Relaxed structures: SeS

Hydrostatic pressure was applied to SeS. The atoms and the lattice relaxed at each pressure.

SeS (P1), relaxed in HSE06+D3 (VASP):
6
Lattice="2.1321 -4.0807 -0.0223 -4.6522 0.0639 0.0485 -0.0396 0.0501 -9.2344" pbc="T T T"
Se -4.673 0.108 -9.184
S -2.569 -2.404 -7.653
S 0.811 -3.172 -6.283
Se -0.031 0.008 -4.714
S -2.524 -2.446 -3.142
Se 0.715 -3.21 -1.654

SeS (P1), at 1.5 GPa, relaxed in HSE06+D3 (VASP):
6
Lattice="1.9674 -3.7767 -0.0127 -4.3199 0.0452 0.0271 -0.0782 0.0457 -9.2502" pbc="T T T"
Se -4.349 0.024 -9.222
S -2.392 -2.179 -7.677
S 0.657 -2.936 -6.287
Se -0.013 -0.056 -4.724
S -2.336 -2.217 -3.164
Se 0.57 -2.968 -1.651

SeS (P1), at 1.5 GPa, relaxed in rev-vdW-DF2 (VASP) (doubtful: it relaxed to a cell whose proportions differ from the given one's by over 8%):
6
Lattice="1.8225 -3.4853 -0.0041 -4.015 0.0348 0.0075 -0.1193 0.0413 -9.6843" pbc="T T T"
S -2.218 -1.941 -8.046
S 0.513 -2.695 -6.582
Se -3.985 -0.099 -4.937
S -2.158 -1.968 -3.326
Se 0.398 -2.735 -1.72
Se 0.08 -0.163 -0.003

SeS (P1), at 1.5 GPa, relaxed in r2SCAN+D3(BJ) (VASP):
6
Lattice="1.9025 -3.6306 -0.0118 -4.1568 0.0542 0.0257 -0.0795 0.0449 -9.4487" pbc="T T T"
Se -4.175 -0.002 -9.42
S -2.279 -2.05 -7.838
S 0.608 -2.816 -6.425
Se 0.01 -0.089 -4.826
S -2.228 -2.09 -3.235
Se 0.509 -2.849 -1.686

SeS (P1), at 3 GPa, relaxed in HSE06+D3 (VASP):
6
Lattice="1.8872 -3.6194 -0.0088 -4.1474 0.0415 0.0178 -0.0929 0.0429 -9.2795" pbc="T T T"
Se -4.178 -0.015 -9.259
S -2.291 -2.059 -7.706
S 0.588 -2.813 -6.305
Se 0 -0.087 -4.74
S -2.234 -2.093 -3.181
Se 0.499 -2.843 -1.654

SeS (P1), at 3 GPa, relaxed in rev-vdW-DF2 (VASP) (doubtful: it relaxed to a cell whose proportions differ from the given one's by over 8%):
6
Lattice="1.7927 -3.402 -0.0073 -3.9073 0.0558 0.013 -0.1024 0.0387 -9.7296" pbc="T T T"
S -2.12 -1.856 -8.079
S 0.505 -2.625 -6.614
Se -3.854 -0.099 -4.956
S -2.073 -1.881 -3.34
Se 0.373 -2.665 -1.73
Se 0.085 -0.183 -0.003

SeS (P1), at 3 GPa, relaxed in r2SCAN+D3(BJ) (VASP):
6
Lattice="1.8505 -3.5188 -0.011 -4.0251 0.0621 0.0231 -0.0795 0.0428 -9.4944" pbc="T T T"
Se -4.035 -0.021 -9.469
S -2.187 -1.957 -7.878
S 0.573 -2.725 -6.456
Se 0.026 -0.111 -4.849
S -2.142 -1.993 -3.253
Se 0.464 -2.759 -1.693

SeS (P1), at 6 GPa, relaxed in HSE06+D3 (VASP):
6
Lattice="1.8067 -3.4321 -0.0099 -3.9255 0.0626 0.0181 -0.082 0.0361 -9.3618" pbc="T T T"
Se -3.933 -0.039 -9.338
S -2.122 -1.897 -7.773
S 0.54 -2.664 -6.363
Se 0.032 -0.127 -4.783
S -2.08 -1.926 -3.212
Se 0.433 -2.691 -1.67

SeS (P1), at 6 GPa, relaxed in rev-vdW-DF2 (VASP) (doubtful: it relaxed to a cell whose proportions differ from the given one's by over 8%):
6
Lattice="1.7478 -3.2907 -0.0095 -3.7641 0.0775 0.0185 -0.0809 0.0367 -9.7815" pbc="T T T"
S -1.994 -1.746 -8.116
S 0.488 -2.531 -6.65
Se -3.677 -0.106 -4.979
S -1.965 -1.769 -3.358
Se 0.336 -2.572 -1.739
Se 0.092 -0.21 -0.001

SeS (P1), at 6 GPa, relaxed in r2SCAN+D3(BJ) (VASP):
6
Lattice="1.7864 -3.3696 -0.0121 -3.8496 0.0781 0.0236 -0.0684 0.0368 -9.5742" pbc="T T T"
Se 0.012 -0.122 -9.571
S -2.053 -1.83 -7.944
S 0.54 -2.604 -6.511
Se -3.794 -0.064 -4.866
S -2.023 -1.861 -3.281
Se 0.41 -2.636 -1.707
